Relaxed structures: amorphous SiO2/HfO2 with an oxide layer of 75% Zr and 25% Ba

Each slab has the added oxide between SiO2 below and HfO2 above. Learned potentials melted, quenched and relaxed it. DFT then relaxed only its middle, for up to 12 steps.

A slab (Ba2Hf24O110Si24Zr6), relaxed in r2SCAN:
166
Lattice="10.5 0 0 0 10.5 0 0 0 29" pbc="T T F"
O 3.696 0.195 5.232
O 1.957 2.213 5.27
O 0.95 10.071 5.319
O 6.264 9.827 5.432
O 7.103 7.134 5.605
O 8.821 9.131 5.615
Si 2.177 0.62 5.692
O 6.562 4.452 5.7
O 9.173 5.46 5.696
O 1.336 4.87 5.786
O 0.394 7.495 5.947
O 3.919 3.954 6.044
Si 5.102 0.3 6.088
Si 2.313 3.588 6.136
Si 7.601 5.665 6.142
Si 7.304 8.705 6.06
Si 10.387 9.056 6.103
O 5.554 1.892 6.208
Si 0.138 5.901 6.297
Si 5.445 3.518 6.502
O 2.238 0.575 7.3
O 10.259 9.547 7.646
O 4.855 10.169 7.573
O 2.057 3.175 7.684
O 6.982 8.707 7.674
O 7.612 5.646 7.765
O 0.058 5.784 7.911
O 5.776 3.847 8.092
Si 1.889 1.726 8.368
Si 5.565 8.991 8.438
O 4.657 7.613 8.478
O 0.335 1.472 8.764
Si 6.919 4.729 8.896
Si 10.296 10.442 8.974
O 2.534 6.125 9.1
O 8.695 0.01 9.335
Si 0.913 5.931 9.288
O 7.976 3.717 9.61
Si 3.553 7.295 9.63
O 2.795 1.718 9.708
O 6.135 9.525 9.861
O 2.61 8.55 10.031
O 6.101 5.422 10.052
O 0.346 7.237 10.063
O 0.667 4.654 10.274
O 0.486 9.87 10.312
Si 7.513 10.254 10.404
Si 1.148 8.475 10.742
O 7.046 1.242 10.861
O 4.453 7.127 10.944
Si 3.118 2.127 11.241
Si 8.192 3.614 11.202
Si 5.71 6.227 11.391
O 9.62 2.736 11.534
O 3.078 3.726 11.497
O 4.625 1.716 11.595
Si 10.417 4.314 11.649
O 8.946 5 11.707
O 8.036 9.556 11.742
O 7.013 6.957 11.867
Si 6.154 1.847 12.056
O 6.903 3.326 12.12
O 2.036 1.407 12.236
O 2.516 6.11 12.306
O 1.161 8.29 12.348
O 5.032 5.22 12.501
Si 3.45 4.817 12.636
O 0.712 4.035 12.996
Zr 0.39 1.879 13.212
Zr 7.593 8.316 13.223
Si 2.001 7.273 13.319
O 6.261 1.256 13.525
O 9.226 7.411 13.665
O 3.165 8.266 13.877
O 5.769 7.652 13.957
O 10.25 0.318 14.211
O 3.29 4.41 14.184
O 1.32 6.492 14.555
Si 4.536 8.193 14.786
O 7.559 9.693 14.923
O 1.166 2.407 14.957
Hf 1.498 4.365 15.244
Ba 5.892 5.181 15.29
O 4.713 9.722 15.279
Zr 6.047 0.749 15.436
Zr 9.73 6.75 15.436
Ba 2.279 10.479 15.423
O 10.106 4.82 15.478
O 4.497 1.98 15.861
Zr 9.151 10.355 15.873
O 7.881 1.565 16.047
O 7.791 6.906 16.02
O 4.258 7.193 16.006
O 0.241 8.51 16.144
O 1.996 3.9 17.204
O 9.856 0.978 17.614
O 6.115 3.519 17.611
O 8.794 9.219 17.555
O 5.983 0.935 17.732
O 2.58 9.025 17.675
O 2.48 1.279 17.787
O 9.491 3.546 17.814
O 5.915 6.216 17.828
O 2.411 6.465 17.782
O 9.664 6.535 17.781
O 5.971 8.762 17.773
Hf 4.375 2.257 17.852
Hf 7.611 7.553 17.947
Hf 7.8 2.418 17.993
Zr 4.235 7.637 18.045
Hf 0.878 7.771 17.982
Hf 0.739 2.478 18.129
O 4.094 3.871 19.11
Hf 2.428 5.088 19.244
Hf 5.959 4.898 19.281
Hf 9.492 5.062 19.272
Hf 5.991 10.118 19.324
Hf 9.376 10.225 19.293
Hf 2.515 10.338 19.285
O 0.653 9.192 19.356
O 7.73 3.88 19.513
O 7.821 1.167 19.617
O 0.786 3.893 19.567
O 4.21 9.114 19.573
O 4.266 1.149 19.676
O 0.752 6.437 19.745
O 4.187 6.353 19.734
O 7.77 6.363 19.663
O 7.71 9.066 19.703
O 0.765 1.199 19.76
O 2.482 0.014 21.389
O 5.987 0.014 21.389
O 9.485 0.014 21.39
O 2.49 5.265 21.389
O 5.991 5.264 21.386
O 9.487 5.263 21.388
O 2.491 2.542 21.589
O 5.992 2.543 21.586
O 9.49 2.542 21.588
O 2.49 7.793 21.584
O 5.988 7.792 21.581
O 9.49 7.792 21.584
Hf 0.739 1.43 21.875
Hf 4.242 1.432 21.874
Hf 7.74 1.43 21.875
Hf 0.74 6.681 21.871
Hf 4.239 6.681 21.869
Hf 7.739 6.68 21.869
Hf 2.491 4.016 22.976
Hf 5.992 4.019 22.974
Hf 9.49 4.016 22.976
Hf 2.488 9.268 22.974
Hf 5.988 9.265 22.973
Hf 9.488 9.266 22.974
O 0.737 0.062 23.348
O 4.236 0.063 23.346
O 0.741 5.311 23.344
O 4.242 5.312 23.343
O 7.739 5.315 23.347
O 7.738 0.063 23.35
O 0.739 2.87 23.403
O 4.243 2.872 23.4
O 7.741 2.873 23.4
O 0.738 8.121 23.396
O 4.239 8.12 23.397
O 7.737 8.122 23.393

A slab (Ba2Hf24O110Si24Zr6), relaxed in r2SCAN:
166
Lattice="10.5 0 0 0 10.5 0 0 0 29" pbc="T T F"
O 8.274 3.358 5.198
O 6.327 1.685 5.279
O 5.627 4.313 5.513
O 10.084 5.055 5.607
O 4.597 10.316 5.639
O 1.891 0.118 5.738
Si 6.782 3.162 5.77
O 0.167 2.249 5.912
O 9.786 10.264 6.039
Si 9.652 3.538 6.054
O 1.067 7.062 6.06
O 9.02 7.674 6.079
O 7.184 9.766 6.141
Si 5.993 0.391 6.207
O 3.271 8.268 6.279
Si 0.534 0.724 6.441
O 3.303 5.57 6.354
Si 10.114 6.482 6.417
Si 3.222 9.884 6.359
Si 8.67 9.215 6.57
Si 4.653 4.762 6.779
Si 2.508 6.942 6.771
O 6.888 3.154 7.398
O 4.352 3.371 7.615
O 9.363 3.619 7.637
O 5.704 0.952 7.731
O 5.41 5.811 7.745
O 3.261 10.345 7.911
O 9.987 6.098 8.009
O 0.81 0.624 8.071
Si 5.638 2.513 8.204
O 8.748 9.251 8.191
O 2.224 7.022 8.364
Si 9.175 4.836 8.676
O 6.569 7.898 8.689
O 7.698 5.417 8.94
Si 6.348 6.304 8.945
Si 2.168 0.381 8.961
Si 7.6 9.007 9.29
O 5.648 2.761 9.8
Si 2.227 7.881 9.797
O 1.819 9.472 9.772
O 6.885 10.385 9.842
O 2.582 1.561 9.912
O 9.783 4.269 10.038
O 5.714 6.008 10.367
O 3.74 7.822 10.433
O 1.128 7.197 10.803
O 8.072 8.617 10.831
Si 5.096 2.96 11.318
Si 2.39 2.176 11.414
O 3.514 3.355 11.402
Si 7.12 9.886 11.411
O 0.858 2.688 11.532
Si 10.12 3.776 11.523
Si 6.098 5.751 11.908
Si 4.45 8.151 11.864
O 5.669 9.279 11.898
O 5.889 4.149 12.118
O 5.431 1.672 12.217
O 8.925 3.112 12.338
O 0.261 5.086 12.254
O 7.63 6.018 12.296
Si 0.685 6.674 12.278
O 7.842 0.348 12.44
O 2.665 1.095 12.558
O 5.018 6.777 12.602
O 3.411 8.901 12.804
O 9.827 7.41 12.884
Ba 10.446 0.106 13.21
O 1.881 6.735 13.334
Zr 7.408 2.264 13.535
Si 8.44 6.733 13.538
Zr 4.347 0.338 13.62
O 7.396 7.77 14.167
O 6.031 1.159 14.611
O 8.873 5.63 14.654
O 1.821 9.459 14.686
Ba 0.919 4.505 14.819
Zr 2.975 7.844 14.76
O 8.728 1.676 14.865
O 6.813 3.685 14.909
O 4.731 9.252 14.859
O 0.868 1.788 15.035
O 3.684 1.234 15.345
Hf 6.289 8.366 15.761
O 2.131 6.333 15.908
O 4.542 7.072 16.026
Hf 2.058 0.352 16.105
Zr 5.413 2.458 16.111
O 4.152 3.954 16.081
O 7.949 9.459 16.14
Zr 7.809 4.966 16.346
Hf 9.933 1.822 16.421
O 10.367 10.25 16.377
O 9.529 3.875 16.886
O 6.863 6.717 16.877
Si 9.314 9.119 16.876
O 9.729 7.539 17.012
Hf 3.558 5.602 17.065
O 6.652 3.624 17.379
O 2.513 9.332 17.351
O 1.458 1.709 17.483
O 5.903 8.966 17.826
O 5.483 1.528 18.109
O 2.449 4.168 18.187
O 9.31 1.818 18.413
O 9.176 9.33 18.506
O 8.16 5.516 18.57
O 5.095 5.359 18.735
O 2.693 6.751 18.704
Hf 6.084 7.134 18.797
Hf 9.44 7.201 18.976
Hf 9.305 3.828 19.076
Hf 5.768 3.45 19.19
O 0.053 5.504 19.241
Zr 2.444 8.889 19.238
Hf 5.557 10.362 19.239
Hf 2.196 1.789 19.296
O 3.535 0.24 19.452
O 0.88 0.312 19.733
Hf 1.93 5.214 19.669
Hf 9.317 0.331 19.771
O 4.466 8.274 19.805
O 7.34 0.388 19.889
O 7.626 7.729 19.889
O 0.611 8.005 19.917
O 3.978 2.874 19.956
O 0.663 3.112 19.955
O 7.594 3.156 19.954
O 2.34 4.245 21.535
O 5.841 4.25 21.537
O 9.332 4.25 21.538
O 2.34 9.494 21.531
O 5.841 9.498 21.532
O 9.331 9.499 21.532
O 2.343 1.719 21.726
O 5.844 1.721 21.732
O 9.342 1.723 21.73
O 2.342 6.968 21.728
O 5.842 6.971 21.732
O 9.341 6.971 21.73
Hf 0.593 2.834 22.018
Hf 4.093 2.835 22.017
Hf 7.592 2.839 22.021
Hf 0.593 8.083 22.014
Hf 4.094 8.084 22.015
Hf 7.592 8.088 22.018
Hf 2.343 0.247 23.113
Hf 5.843 0.248 23.117
Hf 9.341 0.249 23.116
Hf 2.342 5.498 23.118
Hf 5.843 5.499 23.122
Hf 9.341 5.5 23.121
O 0.594 1.394 23.543
O 4.092 1.394 23.544
O 7.593 1.396 23.544
O 0.591 4.204 23.489
O 4.092 4.203 23.491
O 7.59 4.206 23.499
O 0.593 6.646 23.544
O 4.092 6.646 23.545
O 7.594 6.647 23.546
O 0.59 9.453 23.483
O 4.092 9.453 23.486
O 7.59 9.455 23.494

A slab (Ba2Hf24O110Si24Zr6), relaxed in r2SCAN:
166
Lattice="10.5 0 0 0 10.5 0 0 0 30" pbc="T T F"
O 10.432 10.447 5.399
O 2.629 0.649 5.5
O 0.204 5.222 5.497
O 7.85 9.579 5.522
O 2.8 4.302 5.616
O 0.784 2.546 5.677
O 5.471 4.987 5.728
O 8.093 5.905 5.688
O 6.049 7.687 5.881
O 9.876 7.841 5.85
O 5.212 10.276 5.896
Si 1.084 0.961 5.98
Si 1.238 4.073 6.078
Si 9.383 9.387 6.092
O 4.524 2.376 6.212
Si 6.55 6.152 6.195
Si 9.622 6.257 6.197
Si 4.257 4.004 6.311
Si 6.425 9.243 6.28
Si 4.026 0.804 6.368
O 1.032 0.646 7.568
O 1.184 4.244 7.69
O 9.28 9.691 7.697
O 6.723 6.075 7.789
O 9.85 6.064 7.816
O 3.598 0.367 7.901
O 4.113 4.438 7.869
O 6.734 9.429 7.882
Si 8.024 10.09 8.645
Si 2.177 0.593 8.69
O 7.815 1.216 8.736
Si 0.467 5.274 8.71
O 5.628 2.714 9.015
Si 6.21 6.622 9.235
Si 4.769 4.064 9.276
O 5.052 7.769 9.295
O 1.457 6.291 9.487
O 1.707 9.785 9.537
Si 7.071 2.281 9.67
O 2.29 1.813 9.759
O 8.098 3.47 9.922
O 5.607 5.27 9.941
O 10.21 4.617 9.973
O 7.532 7.054 10.017
O 8.507 9.485 10.078
O 3.696 3.807 10.459
O 5.851 9.973 10.506
Si 4.9 8.63 10.724
O 9.906 7.278 10.915
Si 8.472 8.041 10.863
Si 3.069 2.408 11.041
Si 9.095 4.095 11.03
Si 0.909 6.704 10.983
Si 1.985 9.466 11.13
O 3.602 9.515 11.129
O 6.846 1.717 11.164
O 1.836 7.871 11.533
Si 5.673 0.672 11.579
O 4.285 1.524 11.617
O 5.217 7.601 11.866
O 1.188 5.444 12.003
O 10.11 3.213 12.071
O 8.252 4.873 12.137
O 1.147 10.414 12.066
O 2.192 2.975 12.274
O 8 8.401 12.347
Ba 4.267 5.57 12.594
Si 0.966 3.966 12.681
O 6.188 0.113 12.979
Ba 9.409 0.457 12.967
O 6.697 2.847 14.085
O 6.534 6.032 14.066
Zr 7.841 4.445 14.156
O 0.998 4.242 14.261
Zr 8.122 7.779 14.278
O 9.896 8.667 14.281
O 9.255 6.108 14.532
Si 6.005 10.358 14.558
O 5.185 8.952 14.742
O 5.008 0.945 15.173
O 4.438 4.492 15.203
O 7.508 10.128 15.16
O 2.549 9.586 15.32
O 9.167 3.753 15.643
Zr 5.462 2.813 15.713
Zr 0.053 5.229 15.77
Si 3.957 8.975 15.801
Zr 0.604 9.078 15.773
Hf 5.598 6.07 15.92
O 10.092 0.285 15.951
O 7.292 7.423 16.047
O 3.871 7.363 16.128
O 6.797 4.409 16.176
O 1.085 7.059 16.158
Zr 8.471 0.181 17.131
O 6.726 1.984 17.323
O 4.305 9.659 17.255
O 9.55 8.699 17.363
O 4.078 2.255 17.563
Hf 8.098 3.667 17.647
O 9.119 5.615 17.595
O 9.231 2.018 17.654
O 1.242 5.075 17.652
Hf 2.5 6.946 17.736
O 3.788 5.34 17.79
O 6.259 6.205 17.814
O 1.692 9.089 17.809
O 1.523 1.994 17.852
O 7.034 9.255 17.961
Hf 2.792 0.383 18.095
Hf 7.911 7.405 18.057
Hf 2.74 3.665 18.281
O 4.143 7.527 19.046
O 9.472 0.099 19.125
O 6.556 3.936 19.087
Hf 10.49 1.935 19.232
Hf 5.51 2.161 19.229
Hf 0.122 8.953 19.199
Hf 5.417 9.166 19.17
Hf 10.406 5.465 19.305
O 9.361 3.73 19.401
Hf 5.183 5.625 19.376
O 4.171 0.404 19.457
O 1.435 7.09 19.515
O 9.4 7.296 19.558
O 1.446 0.253 19.74
O 6.667 0.563 19.777
O 1.366 3.733 19.793
O 4.08 3.732 19.77
O 6.737 7.422 19.863
O 5.441 9.158 21.231
O 0.193 1.926 21.387
O 0.287 5.585 21.369
O 5.471 5.75 21.38
O 0.254 8.972 21.377
O 5.583 2.121 21.529
O 2.849 5.625 21.531
O 2.771 9.087 21.471
O 2.788 1.969 21.617
Hf 1.66 0.283 21.841
Hf 6.775 0.282 21.764
Hf 1.948 3.833 21.758
O 8.043 5.326 21.82
Hf 1.742 7.287 21.777
Hf 6.984 7.152 21.948
O 8.019 9.178 21.991
O 8.094 1.693 22.416
Hf 6.896 3.631 22.907
Hf 4.258 9.06 22.886
Hf 9.622 5.511 23.005
Hf 4.378 5.761 23.04
Hf 9.681 8.853 23.042
Hf 4.31 1.874 23.138
Hf 9.855 2.174 23.137
O 3.535 3.838 23.209
O 5.554 0.097 23.334
O 0.619 3.837 23.284
O 0.428 7.263 23.346
O 5.607 7.59 23.322
O 3.004 0.22 23.447
O 3.115 7.378 23.375
O 0.027 0.248 23.49
O 8.488 7.203 23.465
O 8.706 3.783 23.846
O 6.067 5.116 23.826
O 5.836 2.564 24.146

A slab (Ba2Hf24O110Si24Zr6), relaxed in r2SCAN:
166
Lattice="10.5 0 0 0 10.5 0 0 0 29" pbc="T T F"
O 8.019 7.15 5.024
O 6.321 9.27 5.129
O 5.318 6.712 5.275
O 4.869 4.063 5.416
O 8.17 0.663 5.479
Si 6.573 7.713 5.602
O 5.598 1.404 5.651
O 0.346 6.641 5.671
O 3.066 2.214 5.829
Si 6.651 0.181 5.916
O 2.818 5.676 5.922
Si 4.449 5.534 6.016
O 0.367 1.914 6.067
Si 4.62 2.615 6.149
Si 9.285 6.987 6.062
O 8.524 3.012 6.248
Si 9.27 1.555 6.344
O 1.88 10.378 6.394
Si 1.857 1.486 6.626
Si 1.638 6.504 6.673
O 9.398 8.479 6.715
O 8.886 5.684 6.945
O 2.342 7.92 6.993
O 6.735 7.722 7.222
Si 8.494 4.187 7.361
O 6.513 10.289 7.514
O 4.791 5.529 7.612
Si 1.972 9.331 7.628
O 9.37 0.597 7.667
O 4.869 2.918 7.75
Si 9.541 9.507 7.971
O 7.057 4.287 8.061
O 1.124 5.967 8.139
O 2.27 1.735 8.214
Si 6.81 8.898 8.331
O 9.59 3.572 8.389
Si 5.484 4.293 8.406
O 0.569 9.319 8.464
O 3.149 9.835 8.619
O 8.353 9.006 8.955
Si 2.996 0.642 9.641
Si 1.077 6.102 9.742
O 6.005 8.561 9.663
O 5.343 4.601 9.948
Si 9.385 3.839 10.017
O 10.224 5.25 10.227
O 2.4 5.394 10.305
O 3.457 2.075 10.386
O 0.888 7.612 10.358
O 1.766 10.494 10.572
O 7.914 4.356 10.663
O 4.456 10.414 10.655
O 9.622 2.441 10.761
Si 5.694 9.498 10.994
Si 1.049 9.144 11.124
Si 6.356 4.336 11.175
O 9.938 9.539 11.192
Ba 8.656 7.192 11.431
O 7.086 10.296 11.378
Zr 8.92 0.686 11.554
O 5.844 2.897 11.732
Si 4.181 2.557 11.778
Si 2.682 5.304 11.903
O 6.249 5.691 12.099
O 3.535 3.982 12.204
O 5.622 8.3 12.171
O 3.67 6.542 12.302
O 1.248 5.33 12.599
O 1.569 8.764 12.582
Si 5.184 6.823 12.701
O 3.938 1.666 13.089
O 9.344 0.999 13.367
O 9.314 6.754 13.871
O 9.78 3.669 14.059
O 5.391 6.771 14.323
O 2.068 0.509 14.417
Hf 0.343 5.381 14.418
Si 3.634 1.02 14.529
Zr 0.241 2.066 14.466
Zr 1.692 8.73 14.587
O 5.011 0.143 14.776
O 1.703 6.801 14.795
O 4.841 4.124 14.983
O 1.636 3.729 15.064
Si 5.378 5.562 15.474
O 10.404 9.104 15.46
Hf 9.039 7.758 15.576
O 3.372 8.718 15.707
O 3.583 1.847 15.943
O 7.109 8.355 16.021
Zr 5.185 9.132 16.044
O 10.006 1.758 16.231
Zr 3.183 3.873 16.277
O 6.785 5.632 16.265
O 10.091 6.138 16.339
O 4.143 5.873 16.526
Ba 7.104 1.894 16.721
O 5.177 0.051 17.714
O 1.923 2.535 17.831
O 4.727 3.09 17.754
O 8.921 7.92 17.773
O 5.17 7.964 17.839
O 2.13 5.046 17.868
Hf 7.019 6.883 17.888
O 8.862 0.246 18.011
Hf 0.183 1.127 17.983
O 1.895 10.457 17.972
O 1.809 7.614 18.132
Hf 3.539 1.33 18.204
Zr 10.498 6.632 18.307
Hf 3.595 6.611 18.412
O 8.474 5.583 18.661
O 5.648 5.688 18.931
O 10.325 2.877 19.026
O 7.07 3.183 19.388
Hf 1.812 3.876 19.456
Hf 5.168 3.871 19.547
Hf 1.808 9.147 19.543
Hf 5.362 9.353 19.504
Hf 8.742 9.387 19.462
Hf 8.846 3.987 19.649
O 7.07 8.119 19.561
O 10.457 8.154 19.746
O 3.627 8.108 19.831
O 3.626 0.13 19.937
O 3.463 2.696 19.87
O 6.992 0.087 20.044
O 0.129 0.184 19.952
O 0.19 5.271 19.966
O 3.404 5.263 19.999
O 1.795 4.236 21.65
O 1.79 9.487 21.645
O 5.3 9.488 21.646
O 8.795 9.49 21.645
O 5.29 4.238 21.653
O 8.8 4.24 21.652
O 1.799 1.515 21.833
O 5.293 1.516 21.838
O 8.796 1.515 21.838
O 1.796 6.762 21.843
O 5.295 6.764 21.84
O 8.793 6.764 21.841
Hf 0.047 0.396 22.125
Hf 3.545 0.398 22.124
Hf 7.045 0.399 22.127
Hf 0.044 5.645 22.135
Hf 3.545 5.645 22.135
Hf 7.044 5.648 22.132
Hf 1.797 2.98 23.231
Hf 5.294 2.981 23.233
Hf 8.798 2.981 23.232
Hf 1.795 8.231 23.23
Hf 5.296 8.232 23.229
Hf 8.795 8.235 23.23
O 0.049 4.274 23.609
O 3.541 4.271 23.609
O 7.045 4.274 23.603
O 0.044 9.525 23.6
O 3.542 9.522 23.592
O 7.047 9.527 23.601
O 0.048 1.831 23.652
O 3.545 1.828 23.658
O 7.045 1.834 23.654
O 0.043 7.084 23.658
O 3.547 7.082 23.661
O 7.043 7.085 23.658

A slab (Ba2Hf24O110Si24Zr6), relaxed in r2SCAN:
166
Lattice="10.5 0 0 0 10.5 0 0 0 29" pbc="T T F"
O 5.676 0.878 5.028
O 5.989 3.707 5.16
O 4.788 8.552 5.244
O 7.83 5.786 5.436
O 5.156 6.067 5.79
Si 5.198 10.013 5.847
Si 5.959 2.256 5.91
Si 6.423 5.077 5.936
O -0.001 6.681 5.883
O 2.629 6.923 5.922
Si 4.192 7.309 6.15
O 2.158 2.069 6.304
O 1.403 4.589 6.3
Si 8.938 6.659 6.29
O 8.448 8.192 6.283
O 8.978 0.225 6.518
O 7.445 2.252 6.533
O 3.774 10.405 6.516
Si 1.363 6.176 6.623
O 10.113 2.678 6.826
O 6.44 9.789 6.868
O 4.737 2.256 7.01
Si 1.163 3.161 6.986
Si 3.377 1.341 7.1
Si 8.837 1.728 7.131
Si 8.029 9.513 7.076
O 6.666 4.734 7.53
O 4.245 7.67 7.748
O 8.926 6.031 7.801
O 1.363 6.406 8.251
O 6.693 7.176 8.371
O 1.645 3.34 8.542
Si 7.486 5.762 8.484
O 2.813 1.052 8.597
O 8.643 1.626 8.738
O 8.263 9.516 8.686
Si 5.213 7.354 8.988
Si 8.903 0.223 9.598
Si 2.375 2.294 9.572
Si 1.061 5.876 9.724
O 4.867 5.913 9.689
O 7.746 5.341 10.005
O 10.386 0.11 10.053
O 0.006 4.684 10.091
O 4.987 8.42 10.227
O 2.43 5.266 10.328
O 3.778 2.564 10.363
O 0.592 7.208 10.521
O 1.254 2.38 10.782
Si 3.863 5.644 10.92
O 7.876 10.448 10.921
Si 0.241 3.586 11.267
O 7.347 7.624 11.307
O 2.882 9.558 11.395
Si 7.812 6.057 11.453
Si 4.021 8.528 11.586
Si 4.432 2.876 11.814
O 9.339 2.988 11.821
Si 7.958 9.079 11.759
O 4.368 4.506 11.929
O 3.659 6.929 11.879
Si 10.365 7.395 11.938
O 9.544 8.778 12.047
O 5.975 2.463 12.072
O 9.306 6.171 12.126
Ba 0.976 0.194 12.275
O 6.981 5.116 12.434
O 1.014 4.254 12.551
Zr 7.67 3.107 12.903
O 3.541 2.313 13.05
O 0.933 7.394 13.143
O 4.669 8.761 13.14
O 7.28 9.336 13.195
Zr 1.469 5.62 13.843
O 7.964 1.317 14.15
Si 7.161 10.421 14.365
Si 4.427 9.591 14.524
O 5.603 0.217 14.645
O 7.916 4.154 14.576
O 3.213 5.035 14.586
Ba 5.743 6.264 14.56
O 3.061 10.466 14.611
O 0.185 0.772 14.903
Zr 3.418 3.079 14.891
O 0.288 5.072 15.274
O 7.898 9.753 15.667
O 4.566 8.566 15.788
Hf 1.752 0.242 16.048
O 4.957 3.265 16.029
Zr 9.012 4.882 15.999
O 8.093 6.653 15.963
Zr 9.198 0.825 16.134
O 1.005 8.944 16.188
O 2.156 2.377 16.252
O 8.465 2.649 16.638
Zr 8.059 8.067 17.423
O 0.245 1.291 17.562
O 6.098 7.118 17.605
O 10.018 7.054 17.734
O 9.39 9.745 17.745
O 2.865 7.29 17.848
O 2.857 9.978 17.755
O 2.878 4.524 17.892
O 6.483 4.573 17.922
Hf 4.636 8.472 17.905
O 6.439 9.572 17.94
Hf 4.688 3.443 18.007
O 9.842 4.267 17.989
Hf 1.126 8.256 18.017
Hf 1.364 3.032 18.281
Hf 7.88 3.178 18.462
O 6.076 2.049 18.611
O 3.287 2.124 18.682
O 8.097 6.958 19.268
Hf 9.942 0.347 19.412
Hf 9.9 5.806 19.417
Hf 2.891 5.886 19.43
Hf 6.313 5.992 19.413
Hf 6.603 0.276 19.482
Hf 2.773 0.439 19.528
O 8.371 1.589 19.5
O 4.615 7.125 19.632
O 1.123 6.887 19.692
O 1.084 1.668 19.798
O 1.123 9.571 19.761
O 4.635 9.939 19.818
O 1.181 4.382 19.874
O 4.68 4.516 19.856
O 8.16 4.497 19.981
O 8.217 9.66 20.026
O 2.913 0.347 21.582
O 6.413 0.35 21.583
O 9.905 0.352 21.584
O 2.914 5.597 21.581
O 6.412 5.6 21.581
O 9.905 5.601 21.582
O 2.918 3.071 21.774
O 6.418 3.073 21.779
O 9.917 3.075 21.779
O 2.918 8.321 21.775
O 6.418 8.324 21.779
O 9.916 8.325 21.779
Hf 1.167 4.187 22.066
Hf 4.667 4.188 22.066
Hf 8.166 4.191 22.069
Hf 1.168 9.437 22.066
Hf 4.669 9.438 22.067
Hf 8.166 9.441 22.07
Hf 2.918 1.602 23.166
Hf 6.417 1.603 23.169
Hf 9.916 1.605 23.168
Hf 2.918 6.851 23.164
Hf 6.418 6.851 23.168
Hf 9.916 6.854 23.167
O 1.164 0.308 23.536
O 4.668 0.308 23.538
O 8.163 0.311 23.543
O 1.164 5.558 23.534
O 4.667 5.557 23.537
O 8.162 5.561 23.541
O 1.17 2.749 23.592
O 4.665 2.75 23.593
O 8.168 2.753 23.594
O 1.17 7.999 23.592
O 4.667 7.999 23.593
O 8.169 8.002 23.595
